Relaxed structures from a DFT study of Si on In's site at the P core of the 90° Shockley partial in InP (F-43m)

They can include metastable forms and reference structures, such as a clean host or a free molecule. Learned potentials proposed many of the starting structures, and made any amorphous part.

The defect in the dipole's cell (In287P288Si, charge -1), relaxed in r2SCAN:
576
Lattice="20.4103 -20.5032 0.021 22.9027 20.5032 -0.0398 0 0 16.707" pbc="T T T"
P 11.42 -10.668 0.015
In 21.091 -9.823 0.004
P 21.142 -7.262 0.006
P 28.31 -7.251 0.007
In 8.953 -6.371 0.014
In 23.553 -6.395 0.007
In 30.707 -6.402 0.033
P 37.673 -3.912 0.018
P 8.853 -3.815 0.015
P 23.706 -3.835 0.005
P 30.794 -3.835 0.012
In 3.965 -2.98 0.007
In 18.933 -2.985 0.001
In 26.114 -2.947 0.007
P 19.367 -0.451 -0.005
In 1.11 0.426 0.006
In 8.187 0.406 0.035
P 22.07 2.99 -0.009
In 31.844 3.843 0.024
In 17.376 3.904 -0.002
In 24.488 3.864 -0.012
P 17.44 6.448 0.009
P 24.601 6.42 -0.008
P 31.876 6.408 0.002
In 19.832 7.284 -0.002
In 27.024 7.263 -0.005
In 34.312 7.251 -0.021
P 12.647 9.801 -0.006
P 19.842 9.834 0.009
P 27.054 9.825 -0.009
In 15.036 10.652 0.045
In 22.237 10.694 -0.008
In 29.476 10.676 0.004
P 29.442 13.241 -0.016
P 22.183 13.251 -0.009
In 17.38 14.045 0.007
In 24.588 14.104 -0.02
P 24.457 16.66 -0.034
In 19.625 17.494 -0.021
P 3.535 -0.442 0.068
P 14.993 13.202 0.114
In 14.546 0.595 0.199
In 33.188 -3.013 0.303
P 34.02 -0.531 0.856
Si 32.189 0.678 1.195
In 12.056 0.596 1.464
P 12.754 -3.723 1.928
P 36.062 -0.606 1.866
In 12.672 -6.303 2.029
In 25.404 0.438 1.998
In 40.837 0.441 2.042
P 11.424 3.04 2.014
In 35.512 3.641 2.026
In 6.756 3.9 2.032
In 13.785 3.945 2.049
P 35.487 6.263 2.048
In 9.067 7.291 2.031
P 22.837 20.057 2.046
P 17.618 -17.511 2.086
In 20.029 -16.651 2.093
P 19.913 -14.095 2.09
P 27.085 -14.056 2.067
In 15.009 -13.296 2.088
In 22.32 -13.238 2.091
P 15.028 -10.709 2.087
P 22.292 -10.679 2.089
P 29.453 -10.669 2.08
In 31.861 -9.874 2.094
In 10.214 -9.775 2.112
In 17.455 -9.836 2.093
In 24.693 -9.808 2.091
P 17.515 -7.266 2.099
P 24.74 -7.251 2.09
P 31.846 -7.336 2.103
P 10.232 -7.186 2.1
In 19.943 -6.408 2.094
In 27.142 -6.387 2.093
P 5.224 -3.819 2.107
P 20.101 -3.846 2.1
P 27.281 -3.824 2.082
In 36.509 -3.125 2.142
In 22.528 -2.967 2.085
In 29.696 -2.976 2.117
In 7.647 -2.916 2.141
In 15.281 -2.93 2.06
P 15.907 -0.442 2.119
P 22.955 -0.428 2.064
P 30.278 -0.403 2.056
In 4.785 0.431 2.132
In 18.28 0.425 2.11
P 32.961 2.71 2.067
P 4.393 2.978 2.071
P 18.505 2.984 2.085
P 25.706 2.99 2.061
In 28.164 3.813 2.054
In 20.898 3.854 2.085
P 21.005 6.411 2.088
P 28.245 6.384 2.075
P 13.839 6.479 2.085
In 30.686 7.214 2.13
In 16.243 7.271 2.097
In 23.406 7.279 2.083
P 16.242 9.817 2.121
P 23.437 9.839 2.083
P 30.708 9.803 2.091
In 18.633 10.669 2.097
In 25.848 10.695 2.079
P 18.581 13.219 2.1
P 25.813 13.258 2.072
In 20.967 14.088 2.081
In 28.23 14.123 2.075
P 20.834 16.643 2.065
In 23.221 17.511 2.051
In 34.209 -6.456 2.24
P 7.239 -0.377 2.253
P 34.13 -3.914 2.456
P 12.319 -0.421 3.855
P 13.858 -7.198 4.148
In 11.645 -2.887 4.088
P 26.502 -0.439 4.115
P 39.597 -0.438 4.087
In 28.928 0.406 4.091
In 37.124 0.419 4.062
P 14.921 2.973 4.121
P 36.83 2.959 4.131
P 7.875 3.106 4.142
In 39.269 3.83 4.123
In 10.265 3.942 4.113
P 10.256 6.485 4.121
In 34.291 7.188 4.143
P 24.437 16.648 4.144
In 19.638 17.522 4.148
P 21.225 -17.52 4.18
In 23.626 -16.66 4.182
P 16.269 -14.111 4.172
P 23.507 -14.105 4.178
In 18.69 -13.252 4.175
In 25.902 -13.247 4.173
P 11.416 -10.716 4.183
P 18.676 -10.691 4.175
P 25.857 -10.694 4.176
In 28.254 -9.859 4.172
In 13.825 -9.788 4.165
In 21.09 -9.832 4.176
P 21.144 -7.273 4.175
P 28.255 -7.318 4.181
In 30.665 -6.557 4.198
In 16.308 -6.373 4.182
In 23.55 -6.4 4.173
In 9.031 -6.244 4.19
P 30.656 -4.038 4.199
P 37.709 -3.913 4.229
P 16.431 -3.808 4.191
P 23.7 -3.844 4.167
P 9.067 -3.636 4.198
In 3.938 -2.991 4.184
In 18.899 -2.967 4.18
In 26.109 -2.976 4.161
P 3.538 -0.448 4.173
P 19.363 -0.435 4.237
In 1.132 0.432 4.151
In 14.716 0.4 4.195
In 21.795 0.434 4.179
P 29.331 2.936 4.181
P 22.086 2.987 4.167
In 17.309 3.834 4.165
In 24.506 3.853 4.153
P 31.896 6.209 4.187
P 17.405 6.393 4.183
P 24.615 6.417 4.163
In 12.652 7.297 4.171
In 19.802 7.251 4.174
In 27.037 7.272 4.158
P 12.639 9.836 4.178
P 19.825 9.807 4.18
P 27.081 9.844 4.16
In 15.043 10.636 4.211
In 22.221 10.677 4.171
In 29.506 10.721 4.167
P 22.173 13.235 4.168
P 29.511 13.305 4.155
In 17.392 14.042 4.201
In 24.574 14.093 4.157
In 31.855 3.557 4.268
P 15.016 13.175 4.263
In 8.361 0.588 4.381
In 32.891 -2.954 4.558
P 32.149 -0.526 5.152
In 10.846 0.589 5.652
P 30.133 -0.666 6.056
P 36.112 -0.511 6.176
In 25.383 0.448 6.225
In 40.836 0.432 6.169
P 11.43 3.039 6.176
In 20.888 3.84 6.249
In 28.129 3.847 6.247
In 13.82 3.861 6.224
P 13.832 6.418 6.24
P 35.552 6.388 6.241
In 30.691 7.2 6.244
In 9.066 7.281 6.222
In 23.403 7.265 6.249
P 30.71 9.792 6.243
In 25.844 10.679 6.246
P 25.802 13.24 6.242
In 28.218 14.1 6.235
P 20.838 16.65 6.238
In 23.224 17.52 6.233
P 22.864 20.072 6.203
P 17.593 -17.519 6.258
In 20.011 -16.664 6.265
P 19.898 -14.106 6.267
P 27.082 -14.065 6.275
In 22.307 -13.254 6.267
In 15.063 -13.232 6.262
P 15.05 -10.663 6.251
P 22.274 -10.696 6.268
P 29.449 -10.676 6.263
In 31.852 -9.867 6.293
In 10.216 -9.788 6.266
In 17.476 -9.819 6.261
In 24.673 -9.833 6.262
P 17.53 -7.258 6.255
P 24.7 -7.282 6.268
P 31.845 -7.33 6.305
P 10.231 -7.196 6.271
In 27.102 -6.457 6.273
In 19.955 -6.405 6.262
In 12.67 -6.31 6.259
P 27.166 -3.911 6.274
P 5.203 -3.849 6.261
P 20.11 -3.85 6.255
P 12.741 -3.723 6.268
In 29.556 -3.143 6.277
In 22.536 -2.977 6.256
In 36.503 -3.05 6.296
In 7.614 -2.924 6.262
In 15.248 -2.916 6.301
P 6.993 -0.436 6.314
P 22.966 -0.44 6.257
In 4.624 0.423 6.296
In 18.12 0.431 6.309
P 4.381 2.982 6.256
P 18.481 2.978 6.257
P 25.689 2.998 6.25
In 35.624 3.823 6.266
In 6.755 3.888 6.257
P 20.998 6.401 6.26
P 28.237 6.406 6.251
In 16.226 7.254 6.271
P 16.235 9.804 6.297
P 23.432 9.826 6.256
In 18.632 10.647 6.271
P 18.592 13.196 6.278
In 20.97 14.092 6.255
In 34.234 -6.508 6.374
P 15.659 -0.378 6.418
P 33.228 2.89 6.408
P 34.184 -3.975 6.483
In 33.779 0.373 6.841
P 10.576 -0.438 8.028
In 29.1 0.413 8.212
In 37.35 0.391 8.194
In 25.894 -13.202 8.348
In 13.841 -9.806 8.347
P 13.895 -7.234 8.325
In 16.335 -6.398 8.349
P 16.486 -3.844 8.345
In 11.271 -2.907 8.258
P 19.368 -0.452 8.344
P 39.747 -0.455 8.293
P 26.613 -0.433 8.275
In 21.775 0.438 8.324
P 36.876 2.93 8.337
P 7.932 2.98 8.323
P 22.07 2.989 8.342
P 29.383 2.962 8.31
P 14.999 3.108 8.336
In 39.285 3.847 8.322
In 10.292 3.895 8.276
In 17.374 3.904 8.349
In 24.488 3.86 8.335
P 10.253 6.442 8.303
P 24.602 6.417 8.342
In 34.305 7.239 8.332
In 12.654 7.252 8.329
In 27.025 7.264 8.339
P 12.646 9.793 8.343
P 27.054 9.825 8.339
In 22.235 10.692 8.345
In 29.481 10.664 8.332
P 22.183 13.249 8.344
P 29.444 13.232 8.326
In 24.587 14.103 8.332
P 24.458 16.659 8.319
In 19.637 17.493 8.333
P 21.217 -17.522 8.354
In 23.614 -16.66 8.361
P 16.277 -14.095 8.356
P 23.51 -14.1 8.356
In 18.696 -13.242 8.358
P 11.416 -10.677 8.366
P 18.673 -10.68 8.356
P 25.872 -10.653 8.352
In 21.088 -9.825 8.356
In 28.277 -9.818 8.351
P 21.134 -7.265 8.358
P 28.304 -7.266 8.361
In 8.953 -6.374 8.361
In 23.544 -6.4 8.358
In 30.708 -6.433 8.389
P 30.79 -3.875 8.384
P 37.695 -3.933 8.371
P 8.853 -3.817 8.365
P 23.685 -3.84 8.357
In 3.967 -2.981 8.359
In 18.933 -2.986 8.35
In 26.092 -2.96 8.354
P 3.541 -0.442 8.422
In 1.118 0.426 8.363
In 8.186 0.404 8.387
In 31.866 3.763 8.418
P 31.883 6.346 8.365
P 17.437 6.449 8.359
In 19.831 7.282 8.351
P 19.84 9.832 8.363
In 15.039 10.633 8.39
P 15.001 13.178 8.448
In 17.388 14.025 8.361
In 33.197 -3.085 8.647
In 14.547 0.594 8.551
P 33.951 -0.625 9.295
In 12.056 0.595 9.817
P 36.02 -0.632 10.139
P 12.756 -3.719 10.28
P 17.628 -17.509 10.438
In 20.036 -16.65 10.446
P 19.913 -14.095 10.443
P 27.081 -14.061 10.421
In 15.026 -13.271 10.445
In 22.319 -13.242 10.443
P 15.035 -10.69 10.442
P 22.286 -10.685 10.442
P 29.448 -10.681 10.435
In 31.859 -9.9 10.449
In 17.462 -9.827 10.447
In 24.685 -9.82 10.444
P 24.721 -7.266 10.443
P 10.233 -7.177 10.45
In 19.943 -6.405 10.448
In 27.122 -6.419 10.443
In 12.675 -6.298 10.38
P 27.227 -3.863 10.437
In 22.518 -2.968 10.44
In 15.284 -2.927 10.412
P 30.036 -0.498 10.375
P 22.933 -0.428 10.418
In 25.37 0.447 10.351
In 40.851 0.445 10.4
P 4.391 2.975 10.424
P 11.423 3.039 10.367
P 18.503 2.985 10.438
P 25.704 2.994 10.414
In 35.536 3.709 10.419
In 28.162 3.825 10.415
In 6.754 3.895 10.385
In 13.785 3.944 10.402
In 20.897 3.852 10.436
P 35.506 6.312 10.411
P 21.004 6.41 10.44
P 28.241 6.394 10.424
P 13.838 6.478 10.438
In 9.064 7.282 10.386
In 23.406 7.278 10.433
P 23.437 9.838 10.435
P 30.706 9.823 10.432
In 25.848 10.697 10.428
P 25.813 13.258 10.424
In 20.969 14.085 10.436
In 28.232 14.121 10.418
P 20.84 16.64 10.421
In 23.226 17.509 10.407
P 22.847 20.056 10.403
In 10.217 -9.764 10.457
P 31.847 -7.365 10.46
P 17.516 -7.259 10.453
P 5.226 -3.821 10.457
P 20.094 -3.845 10.454
In 36.518 -3.146 10.477
In 29.627 -3.039 10.458
In 7.648 -2.917 10.492
P 15.91 -0.44 10.471
In 4.788 0.429 10.487
In 18.284 0.426 10.462
In 30.675 7.242 10.451
In 16.243 7.268 10.451
P 16.241 9.813 10.476
In 18.633 10.663 10.454
P 18.583 13.214 10.46
In 34.227 -6.537 10.588
P 7.241 -0.378 10.607
P 33.024 2.879 10.566
P 34.167 -4.004 10.778
In 32.345 0.408 11.004
P 12.322 -0.418 12.209
In 11.648 -2.884 12.441
P 39.577 -0.44 12.42
In 28.821 0.433 12.4
In 37.094 0.415 12.38
P 21.229 -17.521 12.534
In 23.628 -16.661 12.537
P 16.279 -14.105 12.526
P 23.506 -14.107 12.533
In 25.901 -13.25 12.527
In 18.698 -13.248 12.529
P 11.422 -10.676 12.539
P 18.679 -10.687 12.529
P 25.854 -10.698 12.53
In 28.251 -9.868 12.527
In 13.836 -9.767 12.521
In 21.092 -9.831 12.53
P 21.142 -7.272 12.53
P 28.249 -7.328 12.534
P 13.863 -7.182 12.503
In 16.313 -6.364 12.537
In 23.547 -6.4 12.529
In 9.034 -6.237 12.542
P 30.641 -4.067 12.534
P 16.433 -3.801 12.546
P 23.687 -3.845 12.525
In 3.941 -2.994 12.538
In 18.901 -2.964 12.538
In 26.093 -2.981 12.521
P 3.541 -0.45 12.529
P 26.436 -0.434 12.487
In 1.135 0.43 12.509
In 14.718 0.401 12.548
In 21.793 0.436 12.541
P 14.921 2.975 12.476
P 22.082 2.988 12.52
P 29.35 2.956 12.527
P 36.858 2.967 12.482
P 7.874 3.104 12.496
In 17.31 3.835 12.519
In 39.291 3.836 12.476
In 10.265 3.94 12.467
In 24.5 3.856 12.505
P 17.406 6.394 12.539
P 24.614 6.42 12.515
P 10.255 6.482 12.476
In 34.31 7.239 12.502
In 12.653 7.292 12.528
In 19.803 7.251 12.529
In 27.034 7.283 12.509
P 12.64 9.83 12.537
P 19.826 9.807 12.537
P 27.08 9.853 12.511
In 22.223 10.676 12.525
In 29.501 10.739 12.51
P 22.174 13.234 12.523
P 29.51 13.319 12.504
In 24.577 14.092 12.511
P 24.439 16.647 12.501
In 19.639 17.524 12.498
In 30.662 -6.588 12.551
P 37.705 -3.904 12.58
P 9.069 -3.631 12.551
P 19.361 -0.432 12.594
In 31.843 3.792 12.634
P 31.874 6.37 12.565
In 15.049 10.622 12.575
P 15.023 13.16 12.636
In 17.392 14.046 12.556
In 8.362 0.587 12.736
In 32.928 -3.116 12.854
P 32.228 -0.631 13.466
In 10.847 0.589 14.007
P 30.159 -0.623 14.308
P 36.068 -0.483 14.493
In 40.818 0.429 14.512
P 11.431 3.039 14.531
P 17.601 -17.52 14.611
In 20.018 -16.663 14.619
P 19.902 -14.105 14.622
P 27.082 -14.064 14.63
In 22.31 -13.251 14.622
In 15.077 -13.218 14.614
P 15.058 -10.651 14.605
P 22.278 -10.692 14.622
P 29.45 -10.674 14.62
In 10.22 -9.767 14.627
In 17.483 -9.812 14.616
In 24.677 -9.827 14.616
P 17.534 -7.253 14.611
P 24.708 -7.273 14.621
P 10.233 -7.179 14.629
In 19.959 -6.401 14.618
In 27.111 -6.443 14.624
In 12.673 -6.3 14.616
P 27.186 -3.891 14.624
P 5.204 -3.848 14.617
P 20.112 -3.846 14.614
P 12.743 -3.716 14.623
In 29.578 -3.113 14.599
In 22.538 -2.974 14.621
In 36.496 -3.019 14.638
In 7.615 -2.923 14.618
P 22.963 -0.436 14.624
In 25.376 0.457 14.619
P 4.382 2.982 14.612
P 18.482 2.979 14.612
P 25.681 3.005 14.604
In 20.888 3.841 14.606
In 6.756 3.888 14.612
In 13.821 3.861 14.579
In 28.117 3.856 14.589
In 35.647 3.856 14.597
P 13.834 6.418 14.598
P 21 6.402 14.614
P 28.229 6.419 14.604
P 35.565 6.417 14.592
In 9.066 7.282 14.578
In 16.228 7.255 14.63
In 23.405 7.266 14.604
In 30.655 7.287 14.626
P 23.435 9.827 14.61
P 30.698 9.856 14.607
In 18.631 10.652 14.627
In 25.847 10.681 14.603
P 18.59 13.203 14.636
P 25.804 13.241 14.597
In 20.969 14.094 14.609
In 28.22 14.101 14.592
P 20.832 16.652 14.592
In 23.22 17.521 14.587
P 22.851 20.072 14.553
In 31.854 -9.866 14.65
P 31.845 -7.326 14.666
In 34.235 -6.508 14.739
In 15.25 -2.912 14.657
P 6.994 -0.435 14.669
In 4.625 0.423 14.652
In 18.121 0.433 14.667
P 33.222 3.005 14.714
P 16.236 9.805 14.665
P 15.659 -0.375 14.774
P 34.184 -3.965 14.862
In 33.74 0.525 15.176
P 10.576 -0.436 16.383
In 37.321 0.372 16.544
In 11.271 -2.905 16.614
P 39.73 -0.455 16.637
P 26.67 -0.427 16.63
In 29.194 0.42 16.593
P 29.38 2.984 16.641
In 10.293 3.898 16.631
P 21.218 -17.522 16.711
In 23.614 -16.657 16.716
P 16.277 -14.1 16.707
P 23.512 -14.097 16.711
In 18.696 -13.243 16.713
In 25.896 -13.196 16.702
P 18.675 -10.68 16.71
P 25.877 -10.646 16.706
In 13.844 -9.802 16.702
In 28.281 -9.806 16.705
P 13.897 -7.231 16.68
In 16.337 -6.396 16.704
P 16.487 -3.842 16.701
In 21.774 0.44 16.69
P 36.875 2.917 16.664
P 7.933 2.983 16.678
P 15.001 3.108 16.691
In 39.284 3.841 16.672
P 10.255 6.446 16.658
In 12.655 7.258 16.684
